Relaxed point defects in ZrAl4C4 (P-3m1)

Each is one defect in a periodic cell, named by the atoms that it adds and removes. Nearby atoms may have rearranged, and its site needn't be the most stable one. Unless it was free, the lattice is the bulk crystal's, which may come from another functional.

Zr in place of one C atom (Al36C35Zr10, charge +2), loosely relaxed in r2SCAN:
81
Lattice="10.0404 0 0 5.0202 8.6952 0 0 0 10.958" pbc="T T T"
Zr 3.381 0.022 0.04
Zr 6.717 0.035 0.009
Zr 5.066 2.941 0.017
Zr 8.406 2.952 0.025
Zr 3.412 5.794 0.019
Zr 0.069 0.019 0.079
Zr 1.734 2.908 0.157
C 6.717 1.961 1.428
C 5.055 4.839 1.415
C 8.388 4.837 1.406
C 11.743 4.853 1.424
C 6.729 7.734 1.412
C 3.397 1.958 1.492
C 10.077 1.964 1.648
C 13.453 7.747 1.552
C 10.036 7.751 1.573
Al 8.33 1.031 2.244
Al 11.754 6.744 2.19
Al 1.799 0.926 2.326
Al 5.078 1.076 2.284
Al 3.389 3.917 2.35
Al 6.725 3.908 2.291
Al 10.083 4.009 2.313
Al 5.176 6.703 2.26
Al 8.276 6.696 2.25
Al 9.962 7.692 3.877
Al 13.52 7.688 3.943
Al 10.121 1.998 4.024
C 11.745 6.892 4.14
C 6.733 3.91 4.24
C 5.093 6.762 4.213
C 8.356 6.76 4.21
C 5.116 0.926 4.293
C 1.728 0.998 4.286
C 8.393 0.971 4.266
C 3.377 3.924 4.285
C 10.114 3.929 4.294
Al 6.713 2.036 4.506
Al 3.408 1.99 4.561
Al 5.061 4.847 4.568
Al 8.396 4.846 4.58
Al 6.719 7.745 4.579
Al 11.786 4.982 4.675
Al 11.674 8.294 5.541
Al 4.982 6.797 6.328
Al 8.484 6.829 6.328
Al 1.75 1.004 6.363
Al 3.411 3.899 6.415
Al 6.723 3.911 6.404
Al 10.107 3.906 6.368
Al 4.915 1.015 6.513
Zr 8.702 1.105 6.512
C 6.718 1.87 6.707
C 8.426 4.834 6.714
C 5.059 4.872 6.729
C 6.681 7.777 6.706
C 3.326 1.996 6.784
C 11.76 4.766 6.816
C 13.279 7.749 6.797
C 10.166 7.773 6.824
Al 11.704 6.61 7.266
Al 3.374 1.97 8.738
Al 6.727 1.957 8.708
Al 5.069 4.864 8.667
Al 8.427 4.853 8.66
Al 6.722 7.766 8.667
Al 10.202 2.005 8.825
Al 11.777 4.624 8.774
Al 9.994 7.831 8.769
Al 13.499 7.786 8.783
C 11.767 6.761 9.433
C 8.475 1.031 9.47
C 6.757 3.886 9.527
C 1.741 0.994 9.607
C 5.081 1.02 9.583
C 3.422 3.872 9.616
C 10.093 3.881 9.605
C 5.081 6.804 9.568
C 8.405 6.799 9.56
Zr 6.739 5.809 10.9
Zr 10.077 5.809 10.936

Zr in place of one C atom (Al36C35Zr10, charge +4, atomic moments summing to 1 μB), loosely relaxed in r2SCAN:
81
Lattice="10.0404 0 0 5.0202 8.6952 0 0 0 10.958" pbc="T T T"
Zr 3.337 0.039 0
Zr 6.662 0.02 0.019
Zr 4.981 2.936 0.022
Zr 11.682 2.952 0.023
Zr 6.634 5.795 0.031
Zr 9.975 0.004 0.076
Zr 8.301 2.915 0.15
C 3.311 1.953 1.407
C 4.967 4.844 1.385
C 8.32 4.873 1.412
C 11.67 4.854 1.389
C 13.33 7.744 1.398
C 10.015 7.754 1.429
C 6.637 1.952 1.471
C 6.63 7.752 1.532
C 9.994 1.966 1.612
Al 1.705 1.026 2.243
Al 8.37 6.771 2.221
Al 8.247 0.93 2.324
Al 4.969 1.011 2.294
Al 3.308 3.912 2.29
Al 9.995 4.007 2.315
Al 4.86 6.704 2.267
Al 11.743 6.734 2.259
Al 6.648 3.917 2.353
Al 6.561 7.679 3.946
Al 9.962 1.998 4.028
C 3.321 3.91 4.231
C 11.764 6.739 4.218
C 4.958 6.754 4.207
C 8.342 6.908 4.172
Al 10.149 7.664 4.201
C 4.934 0.927 4.291
C 1.663 0.96 4.272
C 8.321 0.994 4.281
C 6.671 3.923 4.28
C 9.978 3.933 4.29
Al 3.332 2.045 4.484
Al 6.64 1.992 4.555
Al 4.987 4.845 4.569
Al 11.698 4.833 4.578
Al 13.382 7.744 4.576
Al 8.293 4.981 4.669
Al 8.324 8.392 5.557
Al 5.073 6.79 6.324
Al 8.29 1.003 6.354
Al 3.339 3.897 6.396
Al 6.641 3.895 6.407
Al 9.971 3.921 6.356
Al 11.653 6.802 6.362
Al 5.138 1.017 6.5
Zr 1.338 1.118 6.525
C 3.331 1.859 6.698
C 11.672 4.805 6.724
C 4.994 4.866 6.732
C 13.422 7.773 6.72
C 6.72 1.995 6.785
C 8.323 4.769 6.812
C 6.783 7.76 6.802
C 9.932 7.765 6.753
Al 8.378 6.617 7.206
Al 3.325 1.956 8.697
Al 6.676 1.976 8.73
Al 11.678 4.838 8.662
Al 4.992 4.86 8.666
Al 10.093 7.823 8.72
Al 13.377 7.763 8.672
Al 9.884 2.009 8.829
Al 8.308 4.65 8.761
Al 6.592 7.785 8.774
C 8.341 6.767 9.428
C 1.591 1.029 9.493
C 4.984 1.001 9.579
C 8.312 0.998 9.646
C 3.308 3.876 9.553
C 6.647 3.866 9.641
C 9.999 3.883 9.634
C 4.984 6.802 9.599
C 11.69 6.795 9.554
Zr 10.018 5.817 10.92
Zr 13.348 5.809 10.909

Zr in place of one C atom (Al36C35Zr10, charge +6), loosely relaxed in r2SCAN:
81
Lattice="10.0404 0 0 5.0202 8.6952 0 0 0 10.958" pbc="T T T"
Zr 3.348 0.016 0.011
Zr 4.98 2.938 0.03
Zr 11.679 2.947 0.018
Zr 6.648 5.807 0.047
Zr 9.989 0.005 0.062
Zr 8.3 2.93 0.133
C 6.64 1.948 1.448
C 3.317 1.953 1.416
C 4.972 4.854 1.367
C 8.325 4.874 1.433
C 11.679 4.862 1.368
C 10.008 7.758 1.411
C 13.338 7.753 1.369
C 6.653 7.756 1.495
C 10.008 1.955 1.613
Al 8.244 0.931 2.325
Al 1.708 0.993 2.262
Al 4.978 0.983 2.305
Al 3.305 3.937 2.289
Al 10.008 3.991 2.318
Al 4.884 6.723 2.281
Al 8.373 6.775 2.283
Al 11.725 6.752 2.275
Al 6.635 3.897 2.355
Al 9.972 1.975 4.032
Al 6.555 7.667 4.104
C 3.322 3.944 4.225
C 4.95 6.748 4.217
C 11.773 6.737 4.225
C 4.906 0.921 4.301
C 1.684 0.958 4.286
C 8.319 0.992 4.286
C 6.651 3.892 4.274
C 9.996 3.907 4.288
C 8.347 6.881 4.274
Al 10.166 7.653 4.345
Al 3.332 2.096 4.391
Al 6.621 1.969 4.575
Al 4.99 4.847 4.574
Al 11.697 4.839 4.58
Al 8.293 4.886 4.593
Al 13.383 7.744 4.58
Al 8.341 8.618 5.494
Al 5.06 6.786 6.346
Al 8.287 0.995 6.359
Al 3.342 3.882 6.385
Al 6.635 3.889 6.403
Al 9.983 3.916 6.352
Al 11.685 6.794 6.386
Al 5.153 1.038 6.579
Zr 1.306 1.146 6.558
C 3.326 1.848 6.705
C 11.677 4.799 6.729
C 4.99 4.862 6.739
Al 8.375 6.583 6.71
C 9.943 7.776 6.714
C 13.427 7.775 6.73
C 6.735 2.001 6.795
C 8.327 4.727 6.8
C 6.786 7.782 6.753
Al 3.31 1.951 8.701
Al 6.688 1.987 8.732
Al 8.311 4.767 8.742
Al 11.67 4.835 8.662
Al 4.99 4.86 8.669
Al 6.654 7.75 8.734
Al 10.012 7.76 8.688
Al 13.377 7.767 8.669
Al 9.864 2.021 8.803
C 1.567 1.021 9.493
C 4.964 0.983 9.58
C 3.293 3.865 9.592
C 4.984 6.799 9.613
C 8.324 6.78 9.573
C 11.668 6.783 9.573
C 8.31 1 9.663
C 6.65 3.876 9.667
C 9.979 3.878 9.657
Zr 10.011 5.818 10.934
Zr 13.35 5.815 10.913
Zr 6.661 0.018 10.952

Zr in place of one Al atom (Al35C36Zr10, charge +1), loosely relaxed in r2SCAN:
81
Lattice="10.0404 0 0 5.0202 8.6952 0 0 0 10.958" pbc="T T T"
Zr 5.022 2.897 0.008
Zr 8.359 2.903 0.001
Zr 3.345 5.795 0.004
Zr 6.694 5.794 0.009
Zr 5.018 8.679 0.002
C 3.361 1.932 1.361
C 6.691 1.933 1.362
C 5.027 4.833 1.375
C 8.37 4.84 1.362
C 11.725 4.843 1.362
C 6.704 7.728 1.359
C 10.047 7.734 1.366
C 13.386 7.73 1.36
C 10.045 1.935 1.489
Al 1.74 0.932 2.276
Al 8.301 0.929 2.275
Al 5.021 0.961 2.313
Al 3.345 3.865 2.311
Al 6.695 3.861 2.311
Al 10.047 3.941 2.278
Al 5.018 6.764 2.311
Al 8.372 6.767 2.312
Al 11.71 6.767 2.311
C 1.817 0.884 4.205
C 8.226 0.884 4.203
C 5.021 0.959 4.235
C 3.354 3.867 4.238
C 6.7 3.866 4.238
C 10.045 4.026 4.205
C 5.024 6.764 4.236
C 8.374 6.765 4.236
C 11.71 6.765 4.236
Zr 10.038 1.927 4.434
Al 3.392 1.943 4.575
Al 6.646 1.943 4.577
Al 5.023 4.83 4.571
Al 8.341 4.865 4.573
Al 11.747 4.862 4.574
Al 6.712 7.683 4.572
Al 10.04 7.727 4.569
Al 13.374 7.681 4.577
Al 1.723 0.936 6.414
Al 8.311 0.934 6.42
Al 5.017 0.956 6.405
Al 3.352 3.866 6.403
Al 6.691 3.866 6.401
Al 10.04 3.923 6.413
Al 5.021 6.758 6.403
Al 8.374 6.766 6.4
Al 11.705 6.765 6.402
C 3.352 1.936 6.73
C 6.677 1.936 6.729
C 10.034 1.93 6.675
C 5.019 4.828 6.73
C 8.356 4.835 6.727
C 11.722 4.833 6.729
C 6.692 7.715 6.728
C 10.037 7.727 6.725
C 13.384 7.712 6.729
Al 10.04 7.728 8.644
Al 3.353 1.937 8.654
Al 6.686 1.938 8.654
Al 10.037 1.928 8.657
Al 5.023 4.829 8.656
Al 8.358 4.832 8.653
Al 11.722 4.83 8.652
Al 6.695 7.719 8.653
Al 13.39 7.717 8.654
C 1.663 0.967 9.576
C 5.016 0.962 9.579
C 8.364 0.965 9.573
C 10.035 3.85 9.578
C 3.339 3.86 9.594
C 6.692 3.858 9.591
C 5.016 6.762 9.593
C 8.363 6.758 9.582
C 11.708 6.755 9.581
Zr 10.04 5.814 10.943
Zr 8.38 8.69 10.948
Zr 11.702 8.688 10.944
Zr 1.683 2.902 10.951

Al in place of one Zr atom (Al77C76Zr18, charge -1), relaxed in r2SCAN:
171
Lattice="-3.3468 -5.7968 10.958 -8.367 -2.8984 -10.958 1.6734 -14.492 0" pbc="T T T"
C -6.691 -15.494 -9.587
C -6.695 -9.657 -9.581
C -8.365 -6.751 -9.583
Al -5.059 -16.447 -8.656
Al -6.692 -13.536 -8.65
Al -8.366 -4.782 -8.657
Al -6.693 -7.718 -8.649
C -5.021 -16.425 -6.722
C -6.694 -13.528 -6.725
C -8.368 -10.627 -6.723
C -5.021 -10.627 -6.722
C -6.695 -7.728 -6.723
C -8.367 -4.829 -6.723
C -5.022 -4.829 -6.725
Al -6.693 -15.46 -6.388
Al -3.349 -15.461 -6.395
Al -8.366 -12.559 -6.39
Al -5.021 -12.561 -6.391
Al -6.695 -9.661 -6.391
Al -8.368 -6.759 -6.396
Al -5.021 -6.761 -6.392
Al -6.695 -3.863 -6.389
Al -8.366 -16.426 -4.567
Al -5.019 -16.424 -4.566
Al -6.694 -13.526 -4.564
Al -3.346 -13.528 -4.563
Al -8.371 -10.625 -4.56
Al -5.022 -10.627 -4.564
Al -10.041 -7.729 -4.567
Al -6.696 -7.728 -4.565
Al -3.347 -7.729 -4.565
Al -8.367 -4.832 -4.566
Al -5.02 -4.83 -4.564
C -8.367 -18.358 -4.23
C -6.693 -15.458 -4.231
C -3.345 -15.459 -4.23
C -8.367 -12.559 -4.232
C -5.019 -12.56 -4.232
C -10.041 -9.66 -4.233
C -6.695 -9.661 -4.232
C -3.347 -9.662 -4.232
C -8.369 -6.764 -4.229
C -5.021 -6.763 -4.233
C -6.693 -3.865 -4.231
C -3.346 -3.864 -4.232
Al -8.367 -18.369 -2.304
Al -5.02 -18.356 -2.306
Al -10.039 -15.461 -2.307
Al -6.694 -15.459 -2.306
Al -3.338 -15.453 -2.304
Al -8.378 -12.556 -2.306
Al -5.022 -12.56 -2.306
Al -1.663 -12.566 -2.304
Al -6.707 -9.657 -2.306
Al -3.348 -9.662 -2.307
Al -10.085 -9.638 -2.3
Al -8.378 -6.77 -2.304
Al -5.021 -6.763 -2.307
Al -1.672 -6.764 -2.306
Al -3.338 -3.859 -2.306
C -6.699 -19.329 -1.373
C -8.368 -16.43 -1.372
C -5.019 -16.424 -1.372
C -1.664 -16.419 -1.368
C -10.044 -13.524 -1.374
C -6.698 -13.525 -1.372
C -3.343 -13.53 -1.374
C 0.03 -13.545 -1.368
C -8.381 -10.625 -1.369
C -5.026 -10.629 -1.373
C -1.672 -10.633 -1.375
C -10.076 -7.751 -1.365
C -6.701 -7.732 -1.375
C -3.349 -7.73 -1.376
C -5.02 -4.829 -1.374
C -1.672 -4.828 -1.375
Al -10.037 -23.183 0.003
Zr -8.388 -20.33 0.002
Zr -10.041 -17.402 0.001
Zr -6.7 -17.399 0.002
Zr -3.339 -17.385 0.002
Zr -8.371 -14.482 0.002
Zr -5.007 -14.492 0.004
Zr -1.622 -14.49 0.003
Zr -10.068 -11.552 0.002
Zr -6.704 -11.589 0.002
Zr -3.338 -11.599 0
Zr 0.023 -11.638 0.002
Zr -8.417 -8.694 0.002
Zr -5.032 -8.694 -0.001
Zr -1.67 -8.705 0.001
Zr -6.7 -5.8 0
Zr -3.338 -5.789 0.001
Zr 0.002 -5.786 0.001
Zr -1.647 -2.858 0.002
C -8.367 -18.36 1.378
C -5.018 -18.357 1.377
C -6.692 -15.457 1.378
C -3.34 -15.455 1.379
C 0.035 -15.436 1.37
C -8.368 -12.554 1.379
C -5.015 -12.557 1.377
C -1.662 -12.561 1.375
C -6.698 -9.657 1.377
C -3.342 -9.662 1.376
C 0.004 -9.665 1.377
C -10.07 -9.641 1.372
C -8.373 -6.766 1.373
C -5.021 -6.762 1.375
C -1.671 -6.758 1.375
C -3.341 -3.858 1.376
Al -6.7 -19.327 2.31
Al -8.368 -16.423 2.31
Al -5.02 -16.424 2.311
Al -1.662 -16.417 2.307
Al -6.692 -13.526 2.311
Al -3.335 -13.53 2.31
Al 0.043 -13.548 2.302
Al -8.377 -10.622 2.307
Al -5.018 -10.627 2.31
Al -1.662 -10.631 2.31
Al -6.701 -7.734 2.309
Al -3.347 -7.728 2.309
Al -0.001 -7.727 2.31
Al -5.019 -4.831 2.31
Al -1.674 -4.818 2.309
C -6.694 -19.323 4.236
C -3.347 -19.322 4.235
C -5.019 -16.424 4.237
C -1.671 -16.423 4.232
C -6.694 -13.525 4.236
C -3.345 -13.526 4.237
C 0.002 -13.527 4.235
C -5.021 -10.627 4.236
C -1.673 -10.628 4.236
C -6.695 -7.728 4.234
C -3.347 -7.729 4.234
C -1.673 -4.829 4.234
Al -5.02 -18.357 4.568
Al -1.673 -18.355 4.569
Al -6.693 -15.459 4.568
Al -3.343 -15.459 4.569
Al 0.002 -15.458 4.57
Al -5.018 -12.56 4.568
Al -1.669 -12.562 4.563
Al -6.695 -9.66 4.568
Al -3.346 -9.661 4.567
Al -5.021 -6.763 4.569
Al -1.673 -6.762 4.569
Al -3.345 -19.324 6.392
Al -5.019 -16.426 6.396
Al -1.672 -16.429 6.399
Al -3.344 -13.527 6.394
Al -5.019 -10.627 6.395
Al -1.673 -10.629 6.394
Al -6.69 -7.726 6.399
Al -3.347 -7.728 6.392
C -5.018 -18.358 6.728
C -1.673 -18.358 6.725
C -3.345 -15.459 6.727
C -5.019 -12.56 6.726
C -1.672 -12.56 6.726
C -3.345 -9.66 6.728
C -5.018 -6.763 6.725
Al -1.675 -18.407 8.659
Al -3.346 -15.471 8.653
Al -3.348 -9.652 8.653
Al -4.977 -6.738 8.658
C -1.675 -16.439 9.589
C -3.346 -13.531 9.585
C -3.348 -7.695 9.59
